Relaxed crystal structures

Ba3In2UO9 (P-3m1), relaxed in r2SCAN+rVV10:
{"group": "P-3m1", "cell": {"a": 5.992, "c": 7.39}, "sites": [["Ba", "1a", 0, 0, 0], ["Ba", "2d", "1/3", "2/3", 0.3022], ["In", "2d", "1/3", "2/3", 0.8387], ["U", "1b", 0, 0, 0.5], ["O", "3e", 0.5, 0, 0], ["O", "6i", 0.1629, 0.8371, 0.6623]]}

In3Ta3O6(BO3)2 (P-62m), relaxed in r2SCAN+rVV10:
{"group": "P-62m", "cell": {"a": 8.831, "c": 3.929}, "sites": [["In", "3g", 0.6068, 0, 0.5], ["Ta", "3f", 0.2479, 0, 0], ["B", "2c", "1/3", "2/3", 0], ["O", "3g", 0.2587, 0, 0.5], ["O", "3f", 0.8221, 0, 0], ["O", "6j", 0.5009, 0.1912, 0]]}

In3Ta3O6(BO3)2 (P31m), relaxed in r2SCAN+rVV10:
{"group": "P31m", "cell": {"a": 8.817, "c": 3.955}, "sites": [["In", "3c", 0.6078, 0, 0.37], ["Ta", "3c", 0.248, 0, -0.1119], ["B", "2b", "1/3", "2/3", -0.0834], ["O", "3c", 0.2572, 0, 0.4112], ["O", "3c", 0.8216, 0, -0.0844], ["O", "6d", 0.5008, 0.1907, -0.0796]]}

Ba2AuInO5 (P4/mmm), relaxed in r2SCAN+rVV10:
{"group": "P4/mmm", "cell": {"a": 5.925, "c": 4.018}, "sites": [["Ba", "2e", 0, 0.5, 0.5], ["In", "1a", 0, 0, 0], ["Au", "1c", 0.5, 0.5, 0], ["O", "4j", 0.2621, 0.2621, 0], ["O", "1b", 0, 0, 0.5]]}

Au3Sc2InO6 (P63/mcm), relaxed in r2SCAN+rVV10:
{"group": "P6_3/mcm", "cell": {"a": 5.63, "c": 12.235}, "sites": [["In", "2b", 0, 0, 0], ["Sc", "4d", "1/3", "2/3", 0], ["Au", "6g", 0.3393, 0, 0.25], ["O", "12k", 0.3403, 0, 0.0832]]}

NaHg2InO4 (C2/m), relaxed in r2SCAN:
{"group": "C2/m", "cell": {"a": 12.302, "b": 3.409, "c": 5.996, "beta": 93.03}, "sites": [["In", "2a", 0, 0, 0], ["Na", "2d", 0, 0.5, 0.5], ["Hg", "4i", 0.2506, 0, 0.7677], ["O", "4i", 0.0929, 0, 0.7059], ["O", "4i", 0.4103, 0, 0.842]]}

NaHg2InO4 (P-3m1), relaxed in r2SCAN:
{"group": "P-3m1", "cell": {"a": 3.412, "c": 12.643}, "sites": [["In", "1a", 0, 0, 0], ["Na", "1b", 0, 0, 0.5], ["Hg", "2d", "1/3", "2/3", 0.25], ["O", "2d", "1/3", "2/3", 0.3995], ["O", "2d", "1/3", "2/3", 0.0815]]}

KHg2InO4 (C2/m), relaxed in r2SCAN:
{"group": "C2/m", "cell": {"a": 12.476, "b": 3.46, "c": 6.823, "beta": 95.14}, "sites": [["In", "2a", 0, 0, 0], ["K", "2d", 0, 0.5, 0.5], ["Hg", "4i", 0.253, 0, 0.803], ["O", "4i", 0.0964, 0, 0.7554], ["O", "4i", 0.4126, 0, 0.8515]]}

NaHg2InO4 (C2/m), relaxed in r2SCAN+rVV10:
{"group": "C2/m", "cell": {"a": 12.145, "b": 3.382, "c": 5.851, "beta": 88.02}, "sites": [["In", "2a", 0, 0, 0], ["Na", "2d", 0, 0.5, 0.5], ["Hg", "4i", 0.2533, 0, 0.7601], ["O", "4i", 0.0974, 0, 0.6836], ["O", "4i", 0.4091, 0, 0.8578]]}
